Relaxed structures: Pb2SnSiSb4

Hydrostatic pressure was applied to Pb2SnSiSb4. The atoms and the lattice relaxed at each pressure.

Pb2SnSiSb4 (I-4), unstable to distortion according to a learned potential, relaxed in TM (VASP):
{"group": "I-4", "cell": {"a": 8.235, "c": 6.37}, "sites": [["Pb", "2a", 0, 0, 0], ["Pb", "2c", 0, 0.5, 0.25], ["Sb", "8g", 0.2246, 0.7346, 0.6517], ["Si", "2d", 0, 0.5, 0.75], ["Sn", "2b", 0, 0, 0.5]]}

Pb2SnSiSb4 (I-4), unstable to distortion according to a learned potential, relaxed in HSE06 (VASP):
{"group": "I-4", "cell": {"a": 8.37, "c": 6.327}, "sites": [["Pb", "2a", 0, 0, 0], ["Pb", "2c", 0, 0.5, 0.25], ["Sb", "8g", 0.2271, 0.7359, 0.6434], ["Si", "2d", 0, 0.5, 0.75], ["Sn", "2b", 0, 0, 0.5]]}

Pb2SnSiSb4 (I-4), unstable to distortion according to a learned potential, relaxed in optB88-vdW (SIESTA):
{"group": "I-4", "cell": {"a": 8.512, "c": 6.602}, "sites": [["Pb", "2a", 0, 0, 0], ["Pb", "2c", 0, 0.5, 0.25], ["Sb", "8g", 0.2251, 0.7339, 0.6408], ["Si", "2d", 0, 0.5, 0.75], ["Sn", "2b", 0, 0, 0.5]]}

Pb2SnSiSb4 (I-4), at 1.5 GPa, relaxed in r2SCAN (VASP):
{"group": "I-4", "cell": {"a": 8.288, "c": 6.428}, "sites": [["Pb", "2a", 0, 0, 0], ["Pb", "2c", 0, 0.5, 0.25], ["Sb", "8g", 0.2248, 0.7345, 0.6442], ["Si", "2d", 0, 0.5, 0.75], ["Sn", "2b", 0, 0, 0.5]]}

Pb2SnSiSb4 (I-4), at 1.5 GPa, relaxed in PBEsol (VASP):
{"group": "I-4", "cell": {"a": 8.212, "c": 6.335}, "sites": [["Pb", "2a", 0, 0, 0], ["Pb", "2c", 0, 0.5, 0.25], ["Sb", "8g", 0.2264, 0.7355, 0.6502], ["Si", "2d", 0, 0.5, 0.75], ["Sn", "2b", 0, 0, 0.5]]}

Pb2SnSiSb4 (I-4), at 1.5 GPa, relaxed in TM (VASP):
{"group": "I-4", "cell": {"a": 8.173, "c": 6.314}, "sites": [["Pb", "2a", 0, 0, 0], ["Pb", "2c", 0, 0.5, 0.25], ["Sb", "8g", 0.2254, 0.7352, 0.653], ["Si", "2d", 0, 0.5, 0.75], ["Sn", "2b", 0, 0, 0.5]]}

Pb2SnSiSb4 (I-4), at 1.5 GPa, relaxed in HSE06 (VASP):
{"group": "I-4", "cell": {"a": 8.298, "c": 6.278}, "sites": [["Pb", "2a", 0, 0, 0], ["Pb", "2c", 0, 0.5, 0.25], ["Sb", "8g", 0.2276, 0.7363, 0.6446], ["Si", "2d", 0, 0.5, 0.75], ["Sn", "2b", 0, 0, 0.5]]}

Pb2SnSiSb4 (I-4), at 1.5 GPa, relaxed in optB88-vdW (SIESTA):
{"group": "I-4", "cell": {"a": 8.432, "c": 6.529}, "sites": [["Pb", "2a", 0, 0, 0], ["Pb", "2c", 0, 0.5, 0.25], ["Sb", "8g", 0.2261, 0.7348, 0.6421], ["Si", "2d", 0, 0.5, 0.75], ["Sn", "2b", 0, 0, 0.5]]}

Pb2SnSiSb4 (I-4), at 3 GPa, relaxed in r2SCAN (VASP):
{"group": "I-4", "cell": {"a": 8.223, "c": 6.375}, "sites": [["Pb", "2a", 0, 0, 0], ["Pb", "2c", 0, 0.5, 0.25], ["Sb", "8g", 0.2258, 0.7353, 0.6462], ["Si", "2d", 0, 0.5, 0.75], ["Sn", "2b", 0, 0, 0.5]]}

Pb2SnSiSb4 (I-4), at 3 GPa, relaxed in PBEsol (VASP):
{"group": "I-4", "cell": {"a": 8.151, "c": 6.289}, "sites": [["Pb", "2a", 0, 0, 0], ["Pb", "2c", 0, 0.5, 0.25], ["Sb", "8g", 0.227, 0.736, 0.6513], ["Si", "2d", 0, 0.5, 0.75], ["Sn", "2b", 0, 0, 0.5]]}

Pb2SnSiSb4 (I-4), at 3 GPa, relaxed in TM (VASP):
{"group": "I-4", "cell": {"a": 8.117, "c": 6.267}, "sites": [["Pb", "2a", 0, 0, 0], ["Pb", "2c", 0, 0.5, 0.25], ["Sb", "8g", 0.226, 0.7357, 0.6541], ["Si", "2d", 0, 0.5, 0.75], ["Sn", "2b", 0, 0, 0.5]]}

Pb2SnSiSb4 (I-4), at 3 GPa, relaxed in HSE06 (VASP):
{"group": "I-4", "cell": {"a": 8.24, "c": 6.225}, "sites": [["Pb", "2a", 0, 0, 0], ["Pb", "2c", 0, 0.5, 0.25], ["Sb", "8g", 0.2282, 0.7367, 0.6453], ["Si", "2d", 0, 0.5, 0.75], ["Sn", "2b", 0, 0, 0.5]]}

Pb2SnSiSb4 (I-4), at 3 GPa, relaxed in optB88-vdW (SIESTA):
{"group": "I-4", "cell": {"a": 8.361, "c": 6.467}, "sites": [["Pb", "2a", 0, 0, 0], ["Pb", "2c", 0, 0.5, 0.25], ["Sb", "8g", 0.2268, 0.7355, 0.6438], ["Si", "2d", 0, 0.5, 0.75], ["Sn", "2b", 0, 0, 0.5]]}

Pb2SnSiSb4 (I-4), at 4.5 GPa, relaxed in r2SCAN (VASP):
{"group": "I-4", "cell": {"a": 8.168, "c": 6.324}, "sites": [["Pb", "2a", 0, 0, 0], ["Pb", "2c", 0, 0.5, 0.25], ["Sb", "8g", 0.2266, 0.7359, 0.6475], ["Si", "2d", 0, 0.5, 0.75], ["Sn", "2b", 0, 0, 0.5]]}

Pb2SnSiSb4 (I-4), at 4.5 GPa, relaxed in PBEsol (VASP):
{"group": "I-4", "cell": {"a": 8.098, "c": 6.243}, "sites": [["Pb", "2a", 0, 0, 0], ["Pb", "2c", 0, 0.5, 0.25], ["Sb", "8g", 0.2275, 0.7364, 0.6527], ["Si", "2d", 0, 0.5, 0.75], ["Sn", "2b", 0, 0, 0.5]]}

Pb2SnSiSb4 (I-4), at 4.5 GPa, relaxed in TM (VASP):
{"group": "I-4", "cell": {"a": 8.064, "c": 6.221}, "sites": [["Pb", "2a", 0, 0, 0], ["Pb", "2c", 0, 0.5, 0.25], ["Sb", "8g", 0.2266, 0.736, 0.6551], ["Si", "2d", 0, 0.5, 0.75], ["Sn", "2b", 0, 0, 0.5]]}

Pb2SnSiSb4 (I-4), at 4.5 GPa, relaxed in HSE06 (VASP):
{"group": "I-4", "cell": {"a": 8.15, "c": 6.233}, "sites": [["Pb", "2a", 0, 0, 0], ["Pb", "2c", 0, 0.5, 0.25], ["Sb", "8g", 0.2278, 0.737, 0.6479], ["Si", "2d", 0, 0.5, 0.75], ["Sn", "2b", 0, 0, 0.5]]}

Pb2SnSiSb4 (I-4), at 4.5 GPa, relaxed in optB88-vdW (SIESTA):
{"group": "I-4", "cell": {"a": 8.298, "c": 6.412}, "sites": [["Pb", "2a", 0, 0, 0], ["Pb", "2c", 0, 0.5, 0.25], ["Sb", "8g", 0.2272, 0.7357, 0.645], ["Si", "2d", 0, 0.5, 0.75], ["Sn", "2b", 0, 0, 0.5]]}
